Relaxed structures: R-3m Ti5Al2C3(0001) on P2/c Lu2WO6(101)

10 cells of Ti5Al2C3(0001) on 1 of Lu2WO6(101), with [10-10] along [010]; the film is strained by −1.8% and −2.7% in the plane and +1.3% along its normal. The learned potential PET-MAD placed the film on the substrate, for up to three pairs of terminations. DFT then relaxed up to 6 Å on each side of the interface, with the rest of the substrate held and the rest of the film rigid, and the same atoms of each slab alone.

The slab of P2/c Lu2WO6(101) alone (28 Lu, 84 O and 14 W atoms), relaxed in r2SCAN+rVV10:
126
Lattice="5.2086 0 0 0 14.8851 0 0 0 32" pbc="T T F"
O 0.003 14.455 6.52
O 2.582 0.904 6.661
O 5.133 2.241 6.828
O 2.532 4.405 6.86
O 4.691 11.52 6.947
O 2.77 9.547 6.987
W 4.18 0.821 7.388
Lu 1.743 2.765 7.811
Lu 3.927 5.226 8.012
Lu 0.681 13.131 8.032
W 3.742 10.599 8.106
Lu 1.467 8.245 8.15
O 4.979 9.341 8.722
O 2.432 11.785 8.735
O 4.326 14.359 8.804
O 3.515 1.955 8.86
O 0.354 4.229 8.937
O 2.643 6.695 8.876
O 0.108 6.708 9.344
O 4.926 11.771 9.542
O 2.515 9.281 9.582
O 2.875 4.411 9.729
O 1.746 14.239 9.714
O 0.8 1.724 9.767
W 1.37 5.447 10.115
Lu 3.564 13.221 10.437
Lu 4.298 2.932 10.617
Lu 1.172 10.566 10.637
Lu 3.667 7.785 10.671
W 1.281 0.55 11.059
O 0.731 4.371 11.425
O 1.847 6.698 11.397
O 5.031 9.175 11.601
O 5.048 14.352 11.568
O 2.697 1.733 11.666
O 2.789 11.588 11.704
O 2.411 14.234 12.204
O 0.185 1.783 12.31
O 2.504 9.187 12.286
O 3.386 4.293 12.393
O 0.165 11.478 12.393
O 4.481 6.648 12.494
W 3.932 10.377 12.86
Lu 1.641 3.17 13.144
Lu 3.966 0.46 13.311
Lu 0.957 7.903 13.311
Lu 1.641 12.636 13.477
W 3.932 5.429 13.761
O 4.481 9.158 14.127
O 0.165 4.328 14.228
O 3.386 11.513 14.229
O 2.504 6.619 14.335
O 0.185 14.023 14.311
O 2.411 1.572 14.417
O 2.797 4.208 14.891
O 5.023 6.642 14.997
O 2.705 14.046 14.973
O 5.043 1.452 15.08
O 1.823 9.152 15.079
O 0.727 11.507 15.181
W 1.277 0.351 15.547
Lu 3.568 8.029 15.831
Lu 1.242 5.32 15.997
Lu 4.252 12.762 15.997
Lu 3.568 2.61 16.164
W 1.277 10.288 16.448
O 0.727 14.017 16.814
O 1.823 1.487 16.916
O 5.043 9.187 16.915
O 5.023 3.997 16.998
O 2.705 11.478 17.022
O 2.797 6.431 17.104
O 2.411 9.067 17.578
O 2.504 4.02 17.66
O 0.185 11.502 17.684
O 0.165 6.311 17.767
O 3.386 14.012 17.766
O 4.481 1.481 17.867
W 3.932 5.21 18.234
Lu 1.641 12.889 18.518
Lu 0.957 2.737 18.684
Lu 3.966 10.179 18.684
Lu 1.641 7.469 18.851
W 3.932 0.263 19.135
O 4.481 3.992 19.501
O 3.386 6.346 19.602
O 0.165 14.047 19.601
O 2.553 1.474 19.68
O 0.185 8.856 19.685
O 2.43 11.311 19.789
O 2.703 8.898 20.302
O 2.77 13.944 20.276
O 5.062 1.484 20.373
O 5.048 11.178 20.412
O 1.848 3.928 20.575
O 0.747 6.288 20.553
W 1.284 10.092 20.913
Lu 3.681 2.85 21.286
Lu 4.306 7.707 21.348
Lu 1.161 0.082 21.352
Lu 3.55 12.306 21.525
W 1.386 5.192 21.854
O 2.898 6.228 22.229
O 0.802 8.911 22.207
O 1.761 11.279 22.267
O 2.546 1.354 22.361
O 4.916 13.735 22.393
O 0.122 3.917 22.623
O 0.365 6.405 23.026
O 2.661 3.936 23.085
O 3.509 8.691 23.067
O 4.348 11.162 23.123
O 5.039 1.262 23.182
O 2.419 13.735 23.194
W 3.757 0.033 23.804
Lu 1.492 2.375 23.778
Lu 3.939 5.411 23.936
Lu 0.669 12.4 23.9
Lu 1.763 7.888 24.094
W 4.19 9.827 24.539
O 2.809 1.107 24.92
O 2.565 6.274 25.038
O 4.691 13.992 24.972
O 5.17 8.421 25.076
O 2.594 9.72 25.279
O 5.195 11.094 25.408

The strained slab of R-3m Ti5Al2C3(0001) alone (20 Al, 30 C and 50 Ti atoms), relaxed in r2SCAN+rVV10:
100
Lattice="5.2086 0 0 0 14.8851 0 0 0 28" pbc="T T F"
Ti 4.624 0.688 7.054
Ti 2.02 2.176 7.054
Ti 4.624 3.665 7.054
Ti 2.02 5.153 7.054
Ti 4.624 6.642 7.054
Ti 2.02 8.13 7.054
Ti 4.624 9.619 7.054
Ti 2.02 11.107 7.054
Ti 4.624 12.596 7.054
Ti 2.02 14.084 7.054
C 1.147 0.688 8.119
C 3.752 2.176 8.119
C 1.147 3.665 8.119
C 3.752 5.153 8.119
C 1.147 6.642 8.119
C 3.752 8.13 8.119
C 1.148 9.619 8.119
C 3.752 11.107 8.119
C 1.147 12.596 8.119
C 3.752 14.084 8.119
Ti 2.884 0.688 9.446
Ti 0.28 2.176 9.446
Ti 2.884 3.665 9.446
Ti 0.28 5.153 9.446
Ti 2.884 6.642 9.446
Ti 0.28 8.13 9.446
Ti 2.884 9.619 9.446
Ti 0.28 11.107 9.446
Ti 2.884 12.596 9.446
Ti 0.28 14.085 9.446
C 4.62 0.688 10.74
C 2.016 2.176 10.74
C 4.62 3.665 10.74
C 2.016 5.153 10.74
C 4.62 6.642 10.74
C 2.016 8.13 10.74
C 4.62 9.619 10.74
C 2.016 11.107 10.74
C 4.62 12.596 10.74
C 2.016 14.084 10.74
Ti 1.142 0.688 11.837
Ti 3.747 2.176 11.837
Ti 1.142 3.665 11.837
Ti 3.747 5.153 11.837
Ti 1.142 6.642 11.837
Ti 3.747 8.13 11.837
Ti 1.142 9.619 11.837
Ti 3.747 11.107 11.837
Ti 1.142 12.596 11.837
Ti 3.747 14.084 11.837
Al 2.878 0.69 14.135
Al 0.274 2.178 14.135
Al 2.878 3.667 14.135
Al 0.274 5.155 14.135
Al 2.878 6.644 14.135
Al 0.274 8.132 14.135
Al 2.878 9.621 14.135
Al 0.274 11.109 14.135
Al 2.878 12.598 14.135
Al 0.274 14.086 14.135
Ti 1.146 0.686 16.399
Ti 3.751 2.174 16.399
Ti 1.146 3.663 16.399
Ti 3.751 5.151 16.399
Ti 1.146 6.64 16.399
Ti 3.751 8.128 16.399
Ti 1.146 9.617 16.399
Ti 3.751 11.105 16.399
Ti 1.146 12.594 16.399
Ti 3.751 14.082 16.399
C 4.62 0.684 17.561
C 2.016 2.172 17.561
C 4.62 3.661 17.561
C 2.016 5.149 17.561
C 4.62 6.638 17.561
C 2.016 8.127 17.561
C 4.62 9.615 17.561
C 2.016 11.104 17.561
C 4.62 12.592 17.561
C 2.016 14.081 17.561
Ti 2.885 0.685 18.738
Ti 0.281 2.173 18.738
Ti 2.885 3.662 18.738
Ti 0.281 5.15 18.738
Ti 2.885 6.639 18.738
Ti 0.281 8.127 18.738
Ti 2.885 9.616 18.738
Ti 0.281 11.104 18.738
Ti 2.885 12.593 18.738
Ti 0.281 14.081 18.738
Al 1.162 0.684 20.99
Al 3.767 2.173 20.99
Al 1.162 3.661 20.99
Al 3.767 5.15 20.99
Al 1.162 6.638 20.99
Al 3.767 8.127 20.99
Al 1.162 9.615 20.99
Al 3.767 11.104 20.99
Al 1.162 12.592 20.99
Al 3.767 14.081 20.99

The slab of P2/c Lu2WO6(101) alone (28 Lu, 84 O and 14 W atoms), relaxed in r2SCAN+rVV10:
126
Lattice="5.2086 0 0 0 14.8851 0 0 0 32" pbc="T T F"
O 2.991 2.24 6.637
O 0.14 6.966 6.843
O 0.239 1.156 6.945
O 2.94 9.695 6.916
O 2.598 14.404 6.895
O 4.887 11.633 7.006
W 3.765 0.77 7.494
Lu 1.447 8.275 7.761
Lu 4.197 5.746 7.932
Lu 1.006 13.185 8.001
Lu 1.475 2.615 8.065
W 3.898 10.627 8.103
O 0.337 4.303 8.656
O 5.159 9.408 8.748
O 4.512 14.278 8.659
O 2.472 6.706 8.813
O 2.625 11.857 8.767
O 3.242 1.659 9.046
O 2.792 4.307 9.464
O 2.664 9.352 9.49
O 5.147 11.844 9.586
O 5.133 6.579 9.668
O 1.838 14.3 9.745
O 0.645 1.72 9.833
W 1.397 5.453 10.072
Lu 3.677 13.162 10.376
Lu 4.192 2.97 10.649
Lu 1.234 10.488 10.595
Lu 3.613 7.866 10.675
W 1.286 0.524 11.103
O 0.748 4.263 11.29
O 1.938 6.59 11.394
O 5.044 9.162 11.63
O 5.064 14.34 11.583
O 2.678 1.754 11.701
O 2.817 11.589 11.702
O 2.411 14.234 12.212
O 0.185 1.783 12.318
O 2.504 9.187 12.294
O 3.386 4.293 12.4
O 0.165 11.478 12.401
O 4.481 6.648 12.502
W 3.932 10.377 12.868
Lu 1.641 3.17 13.152
Lu 3.966 0.46 13.319
Lu 0.957 7.903 13.319
Lu 1.641 12.636 13.485
W 3.932 5.429 13.769
O 4.481 9.158 14.135
O 0.165 4.328 14.236
O 3.386 11.513 14.237
O 2.504 6.619 14.343
O 0.185 14.023 14.319
O 2.411 1.572 14.425
O 2.797 4.208 14.899
O 5.023 6.642 15.005
O 2.705 14.046 14.981
O 5.043 1.452 15.088
O 1.823 9.152 15.087
O 0.727 11.507 15.189
W 1.277 0.351 15.555
Lu 3.568 8.029 15.839
Lu 1.242 5.32 16.005
Lu 4.252 12.762 16.005
Lu 3.568 2.61 16.172
W 1.277 10.288 16.456
O 0.727 14.017 16.822
O 1.823 1.487 16.924
O 5.043 9.187 16.923
O 5.023 3.997 17.006
O 2.705 11.478 17.03
O 2.797 6.431 17.112
O 2.411 9.067 17.586
O 2.504 4.02 17.668
O 0.185 11.502 17.692
O 0.165 6.311 17.775
O 3.386 14.012 17.774
O 4.481 1.481 17.875
W 3.932 5.21 18.242
Lu 1.641 12.889 18.526
Lu 0.957 2.737 18.692
Lu 3.966 10.179 18.692
Lu 1.641 7.469 18.859
W 3.932 0.263 19.143
O 4.481 3.992 19.509
O 3.386 6.346 19.61
O 0.165 14.047 19.609
O 2.542 1.49 19.712
O 0.185 8.856 19.693
O 2.432 11.293 19.773
O 2.686 8.876 20.282
O 2.795 13.942 20.289
O 5.066 1.494 20.366
O 5.067 11.19 20.408
O 1.939 4.043 20.601
O 0.757 6.4 20.713
W 1.291 10.114 20.877
Lu 3.63 2.787 21.306
Lu 4.198 7.687 21.339
Lu 1.232 0.165 21.4
Lu 3.667 12.365 21.596
W 1.414 5.196 21.92
O 0.653 8.912 22.154
O 1.843 11.235 22.231
O 5.133 4.083 22.304
O 5.126 13.685 22.376
O 2.676 1.302 22.481
O 2.819 6.354 22.514
O 3.252 8.992 22.908
O 5.188 1.223 23.194
O 2.5 3.939 23.169
O 2.611 13.667 23.173
O 4.517 11.272 23.28
O 0.384 6.321 23.367
W 3.916 14.882 23.832
Lu 1.51 8.035 23.888
Lu 1.001 12.352 23.937
Lu 4.229 4.883 24.054
Lu 1.484 2.333 24.166
W 3.773 9.896 24.456
O 4.911 13.892 24.939
O 2.956 0.924 25.027
O 0.256 9.503 24.98
O 2.61 11.164 25.033
O 0.161 3.621 25.069
O 2.983 8.451 25.32
